Relaxed surfaces of GeZn19C20N40 (P1)

Miller indices refer to the conventional cell with roughly a = 10.3 Å, b = 10.3 Å, c = 10.3 Å, alpha = 92.7°, beta = 92.7°, gamma = 74.2°. A slab's termination, or an adsorbate's site, needn't be the most stable one. Unless it was free, the lattice is the bulk crystal's, which may come from another functional.

A (1-10) slab (40 C, 2 Ge, 80 N and 38 Zn atoms), relaxed in r2SCAN with the first 79 atoms held:
160
Lattice="10.2845 0 0 0.8566 16.5006 0 0 0 25.1015" pbc="T T F"
N 1.049 6.788 10.172
N 3.084 0.034 10.303
N 6.973 3.58 10.314
N 5.27 10.061 10.266
N 9.547 13.35 10.351
C 1.685 7.739 10.601
C 3.515 1.107 10.722
C 7.664 4.518 10.685
C 5.924 11.005 10.687
Zn 2.906 3.892 10.834
Zn 1.273 10.466 10.842
Zn 5.607 13.749 10.841
Zn 7.246 7.208 10.852
Zn 8.813 0.591 10.968
N 8.322 5.496 11.007
N 2.3 8.725 10.999
C 9.78 14.362 11.032
N 6.819 0.619 11.141
N 3.949 2.182 11.093
N 6.558 11.978 11.073
Ge 2.45 15.371 11.081
N 0.969 3.809 11.18
N 5.3 7.086 11.181
N 9.629 10.359 11.234
N 3.648 13.686 11.249
Zn 10.269 5.577 11.338
Zn 5.906 2.366 11.427
Zn 4.236 8.802 11.377
Zn 8.514 12.043 11.383
C 0.318 2.835 11.54
C 4.655 6.102 11.516
C 7.123 16.093 11.507
C 8.976 9.384 11.579
C 3.005 12.686 11.583
N 10.057 15.313 11.72
N 9.932 1.898 11.948
N 3.979 5.16 11.903
N 6.572 15.079 11.913
N 8.284 8.457 11.974
N 2.328 11.746 11.953
N 2.581 15.737 13.127
N 5.994 2.641 13.416
N 10.339 5.891 13.362
N 4.338 9.174 13.361
N 8.583 12.418 13.393
C 3.653 16.158 13.574
C 1.146 6.281 13.749
C 7.089 3.035 13.799
C 5.424 9.572 13.762
C 9.672 12.826 13.765
Zn 3.681 5.184 13.902
Zn 6.23 15.112 13.895
N 3.877 0.039 13.987
Zn 9.612 1.964 13.951
Zn 7.961 8.505 13.979
Zn 1.912 11.766 13.966
N 8.208 3.399 14.127
N 2.267 6.633 14.103
N 6.532 9.943 14.121
N 10.793 13.204 14.088
N 3.064 3.338 14.253
N 7.382 6.645 14.297
N 5.631 13.259 14.263
Zn 1.001 15.13 14.263
N 9.065 0.122 14.398
Zn 4.475 1.896 14.429
N 1.407 9.892 14.419
Zn 8.859 5.249 14.541
Zn 2.867 8.484 14.467
Zn 7.052 11.824 14.47
C 1.945 2.998 14.61
C 6.27 6.256 14.621
C 4.518 12.887 14.612
C 10.572 9.506 14.749
C 8.79 16.248 14.667
N 0.853 2.625 15.012
N 5.185 5.829 14.997
N 3.433 12.481 15.001
N 7.681 15.849 15.006
N 2.141 7.659 7.199
N 3.9 1.086 7.274
N 8.125 4.371 7.3
N 6.444 10.98 7.315
N 10.77 14.235 7.369
C 9.251 4.674 7.529
C 3.248 7.99 7.481
C 5.011 1.407 7.559
C 7.557 11.307 7.584
C 1.599 14.575 7.599
N 10.451 5.001 7.732
N 4.43 8.338 7.74
N 6.191 1.752 7.821
N 8.743 11.65 7.826
N 2.795 14.924 7.812
Zn 1.351 3.576 8.145
N 5.204 5.048 8.115
Zn 0.678 6.852 8.123
Zn 5.651 6.932 8.11
N 9.506 8.321 8.075
Zn 9.951 10.211 8.101
N 3.512 11.617 8.081
Zn 4.011 13.482 8.068
Zn 2.483 0.247 8.222
Zn 7.39 0.328 8.205
Zn 4.967 10.157 8.197
N 7.837 14.94 8.153
N 0.993 1.668 8.287
Zn 6.662 3.601 8.25
Zn 9.312 13.466 8.349
C 4.096 4.644 8.449
C 8.395 7.946 8.432
C 2.405 11.228 8.434
C 6.733 14.514 8.463
C 10.163 1.261 8.606
N 3.036 4.197 8.849
N 5.676 14.037 8.848
N 7.326 7.537 8.855
N 1.346 10.794 8.853
N 9.091 0.824 8.984
N 9.48 9.091 15.105
N 1.495 15.094 16.267
N 4.849 1.89 16.421
N 9.251 5.235 16.507
N 3.174 8.38 16.52
N 7.43 11.799 16.456
C 2.142 16.018 16.725
C 5.542 2.813 16.819
C 3.873 9.337 16.845
C 8.143 12.72 16.817
C 9.993 6.123 16.907
Zn 5.088 5.565 17.031
Zn 10.767 13.624 17.006
N 1.916 0.494 17.124
Zn 0.827 2.249 17.059
N 4.534 10.328 17.127
Zn 3.439 12.093 17.053
N 8.822 13.701 17.099
Zn 7.698 15.447 17.062
Zn 3.854 0.416 17.179
N 6.198 3.795 17.154
Zn 8.148 3.787 17.19
N 0.39 7.084 17.244
Zn 9.468 8.79 17.168
Zn 6.482 10.295 17.186
N 3.147 5.625 17.419
N 1.522 12.084 17.437
N 9.212 2.236 17.517
N 5.789 15.381 17.494
N 7.548 8.758 17.562
C 8.568 1.175 17.738
C 2.534 4.545 17.652
C 0.872 11.05 17.744
C 5.163 14.312 17.728
C 6.868 7.72 17.774
N 1.96 3.539 17.909
N 7.958 0.186 17.989
N 6.211 6.757 18.016
N 4.576 13.311 17.986
Ge 2.307 7.292 18.069
N 10.541 10.087 18.072

A (1-10) slab (40 C, 2 Ge, 80 N and 38 Zn atoms), relaxed in r2SCAN with the first 79 atoms held:
160
Lattice="10.2845 0 0 0.8566 16.5006 0 0 0 25.0409" pbc="T T F"
N 5.994 2.641 10.214
N 10.339 5.891 10.16
N 4.338 9.174 10.159
N 8.583 12.418 10.191
C 3.653 16.158 10.372
C 1.146 6.281 10.547
C 7.089 3.035 10.597
C 5.424 9.572 10.56
C 9.672 12.826 10.563
Zn 9.612 1.964 10.749
Zn 3.681 5.184 10.7
Zn 6.23 15.112 10.693
N 3.877 0.039 10.785
Zn 7.961 8.505 10.777
Zn 1.912 11.766 10.764
N 8.208 3.399 10.925
N 2.267 6.633 10.901
N 6.532 9.943 10.919
N 10.793 13.204 10.886
N 3.064 3.338 11.051
N 7.382 6.645 11.095
N 5.631 13.259 11.061
Zn 1.001 15.13 11.061
N 9.065 0.122 11.196
Zn 4.475 1.896 11.228
N 1.407 9.892 11.217
Zn 8.859 5.249 11.339
Zn 2.867 8.484 11.265
Zn 7.052 11.824 11.268
C 1.945 2.998 11.408
C 6.27 6.256 11.419
C 4.518 12.887 11.41
C 10.572 9.506 11.547
C 8.79 16.248 11.465
N 0.853 2.625 11.81
N 5.185 5.829 11.795
N 3.433 12.481 11.799
N 7.681 15.849 11.804
N 9.481 9.095 11.914
N 1.41 15.096 13.127
N 4.775 1.868 13.221
N 9.052 5.156 13.307
N 3.445 8.342 13.258
N 7.334 11.887 13.269
C 5.429 2.811 13.642
C 8.025 12.825 13.64
C 2.047 16.046 13.556
C 3.876 9.414 13.678
Zn 0.778 2.272 13.797
Zn 5.112 5.556 13.796
Zn 3.268 12.2 13.79
Zn 7.608 15.515 13.807
Zn 9.175 8.898 13.924
N 1.805 0.532 13.954
N 6.063 3.784 14.028
C 9.285 6.169 13.988
Ge 1.955 7.177 14.037
N 4.311 10.49 14.048
N 8.684 13.803 13.962
N 7.18 8.926 14.096
N 1.33 12.116 14.135
N 5.661 15.394 14.137
N 9.134 2.166 14.189
N 3.153 5.492 14.204
Zn 3.741 0.609 14.332
Zn 8.019 3.85 14.338
Zn 10.631 13.884 14.293
Zn 6.267 10.673 14.382
C 8.481 1.19 14.535
C 2.51 4.493 14.538
C 6.628 7.9 14.462
C 0.68 11.143 14.495
C 5.016 14.409 14.472
N 9.562 7.12 14.676
N 7.789 0.264 14.93
N 1.833 3.553 14.908
N 6.077 6.885 14.869
N 10.293 10.206 14.903
N 4.34 13.467 14.858
N 1.204 6.694 7.135
N 5.686 9.865 7.129
N 7.046 3.469 7.199
N 2.23 0.558 7.262
C 6.377 10.819 7.293
N 9.804 13.398 7.293
C 7.727 4.418 7.434
C 1.879 7.646 7.372
N 7.094 11.843 7.407
C 3.149 1.295 7.495
C 10.285 14.458 7.474
N 8.424 5.444 7.635
N 2.568 8.676 7.577
N 10.866 15.578 7.637
N 4.009 2.168 7.713
Ge 2.549 15.298 7.812
N 6.991 0.518 7.985
Zn 8.915 0.595 7.953
N 1.086 3.782 7.988
Zn 2.996 3.788 8.008
N 5.483 7.017 8.023
Zn 7.403 7.001 8.021
Zn 1.524 10.195 8.015
N 9.875 10.217 8.047
Zn 6.087 13.33 8.009
Zn 10.308 5.549 8.095
Zn 4.438 8.799 8.083
Zn 8.873 11.953 8.123
N 4.296 12.879 8.129
Zn 5.92 2.26 8.158
C 0.381 2.852 8.347
C 4.791 6.066 8.341
C 7.29 15.979 8.315
C 9.159 9.29 8.396
C 3.339 12.261 8.456
N 4.057 5.176 8.735
N 6.696 14.995 8.719
N 9.903 2.001 8.769
N 8.41 8.423 8.814
N 2.271 11.724 8.816
N 2.569 15.751 9.953
N 2.032 7.588 16.01
N 3.808 0.989 16.308
N 8.085 4.224 16.327
N 10.67 14.235 16.281
N 6.326 10.949 16.366
C 3.079 8.018 16.493
Zn 10.46 7.08 16.625
C 4.864 1.43 16.731
C 9.149 4.686 16.708
C 1.451 14.658 16.698
C 7.393 11.387 16.76
Zn 5.707 6.978 16.919
N 4.153 8.412 16.913
Zn 3.999 13.558 16.932
Zn 7.419 0.38 16.995
Zn 1.402 3.699 17.014
N 10.249 5.134 17.005
Zn 4.634 10.298 17.022
Zn 9.948 10.311 16.996
N 2.562 15.042 17.043
Zn 2.124 0.434 17.06
N 5.964 1.83 17.089
Zn 6.398 3.721 17.08
N 8.508 11.783 17.074
Zn 9.002 13.654 17.051
N 0.907 1.849 17.403
N 5.193 5.156 17.384
N 9.432 8.496 17.447
N 3.445 11.736 17.37
N 7.764 15.048 17.412
C 10.008 1.492 17.646
C 4.009 4.802 17.628
C 8.233 8.174 17.637
C 2.249 11.431 17.615
C 6.579 14.682 17.625
N 8.901 1.151 17.913
N 2.904 4.459 17.896
N 7.102 7.864 17.861
N 1.126 11.148 17.884
N 5.469 14.332 17.864

A (111) slab (40 C, 2 Ge, 80 N and 38 Zn atoms), relaxed in r2SCAN with the first 78 atoms held:
160
Lattice="12.3156 0 0 6.1977 13.5214 0 0 0 25.2636" pbc="T T F"
N 14.176 4.542 10.338
N 7.93 7.23 10.254
N 8.033 12.717 10.296
C 7.973 0.386 10.437
N 14.118 9.9 10.36
C 2.26 3.452 10.739
C 14.505 8.803 10.739
C 8.357 11.597 10.665
Zn 4.752 2.057 10.792
C 8.306 6.229 10.836
Zn 4.603 7.481 10.849
Zn 10.727 10.208 10.831
Zn 10.716 4.854 10.924
Zn 16.823 13.001 10.869
N 8.729 10.476 10.981
N 2.691 2.367 11.098
N 14.928 7.708 11.081
N 14.859 13.104 11.087
N 11.815 1.04 11.246
N 5.625 9.137 11.172
N 5.899 3.676 11.26
N 11.831 6.437 11.259
Zn 7.616 8.893 11.308
N 11.816 11.78 11.28
Zn 1.525 0.788 11.424
Ge 7.947 3.342 11.441
N 8.731 5.231 11.417
Zn 13.818 6.124 11.464
C 5.251 10.246 11.532
Zn 13.828 11.491 11.506
C 11.436 2.144 11.609
C 5.46 4.784 11.586
C 11.439 7.542 11.612
C 11.452 12.893 11.626
N 5.056 5.873 11.949
N 17.247 11.356 11.931
N 4.94 0.491 12.015
N 11.09 3.248 12.019
N 11.088 8.647 11.999
N 7.928 8.549 13.245
N 1.71 0.488 13.423
N 7.808 3.264 13.509
N 14.041 5.919 13.469
N 14.005 11.346 13.518
C 7.566 7.487 13.725
C 7.549 12.901 13.803
C 7.476 2.146 13.913
C 13.708 4.808 13.86
C 13.661 10.235 13.898
Zn 17.451 11.591 13.923
Zn 5.09 0.725 14.008
Zn 11.32 3.483 14.027
Zn 5.177 6.188 13.991
Zn 11.259 8.901 14.008
N 7.143 11.799 14.141
N 13.323 3.699 14.199
N 7.163 6.433 14.199
N 13.268 9.122 14.215
N 7.108 1.037 14.25
N 4.075 7.791 14.309
N 16.401 13.207 14.344
N 4.065 2.37 14.385
N 10.236 5.072 14.449
Zn 2.076 2.073 14.534
Zn 8.122 10.112 14.481
N 10.134 10.469 14.484
Zn 8.237 4.853 14.648
Zn 14.39 7.535 14.556
Zn 14.417 12.938 14.606
C 10.613 0.777 14.709
C 4.462 3.476 14.719
C 4.423 8.911 14.664
C 10.62 6.191 14.767
C 10.508 11.583 14.819
N 10.98 1.87 15.118
N 4.82 4.584 15.099
N 10.953 7.308 15.133
N 4.701 10.035 15.054
N 8.107 0.278 6.891
N 1.782 3.135 7.286
N 8.021 5.731 7.295
N 7.983 11.222 7.317
C 13.847 12.771 7.291
N 14.154 8.486 7.384
C 1.367 2.046 7.523
C 7.578 4.64 7.465
C 7.591 10.122 7.536
N 7.096 3.488 7.613
C 13.708 7.409 7.614
N 0.914 0.891 7.732
N 7.15 8.958 7.727
N 13.356 11.686 7.699
N 13.241 6.258 7.818
Zn 8.072 1.84 8.046
Zn 5.234 3.484 7.963
Zn 11.37 0.818 8.099
N 4.084 5.021 8.069
Zn 11.38 6.156 8.138
N 10.249 7.722 8.129
Zn 5.292 8.91 8.113
Zn 11.502 11.644 8.081
N 10.27 13.123 8.095
N 10.109 2.278 8.228
Zn 8.23 7.406 8.178
N 16.428 10.422 8.172
Zn 8.224 12.884 8.215
Zn 14.373 4.742 8.274
Zn 14.397 10.151 8.289
C 4.38 0.742 8.418
C 4.469 6.121 8.438
C 10.637 8.837 8.456
C 16.789 11.545 8.5
C 10.451 3.402 8.564
N 4.599 1.879 8.799
N 4.795 7.212 8.873
N 10.97 9.942 8.851
N 17.083 12.659 8.894
N 10.747 4.523 8.956
N 7.314 1.179 9.81
N 10.856 12.704 15.171
N 1.773 1.709 16.514
N 14.194 7.249 16.542
N 7.874 9.951 16.521
N 7.994 4.533 16.61
N 14.178 12.67 16.581
C 2.014 0.584 16.925
C 14.445 6.115 16.918
C 8.24 8.842 16.903
C 8.282 3.416 17.006
C 14.487 11.561 16.984
Zn 16.909 10.213 17.1
Zn 10.679 2.066 17.166
Zn 4.516 4.79 17.159
N 2.466 4.98 17.224
Zn 10.699 7.512 17.198
Zn 10.625 12.886 17.22
N 8.635 2.29 17.333
Zn 13.626 3.432 17.25
N 8.652 7.75 17.267
Zn 13.674 8.925 17.329
N 14.866 10.447 17.317
N 8.555 12.983 17.278
Zn 7.398 0.804 17.362
Zn 7.476 6.223 17.36
N 5.795 11.713 17.501
N 5.537 0.892 17.708
N 11.774 3.593 17.655
N 5.606 6.32 17.668
N 11.815 9.023 17.701
C 17.636 12.853 17.758
C 5.112 2.06 17.903
C 11.341 4.755 17.863
C 5.196 7.493 17.865
C 11.365 10.176 17.921
N 10.999 0.397 18.039
N 4.728 3.162 18.13
N 10.938 5.848 18.101
N 4.837 8.604 18.094
Ge 7.625 11.332 18.102
N 10.948 11.262 18.171
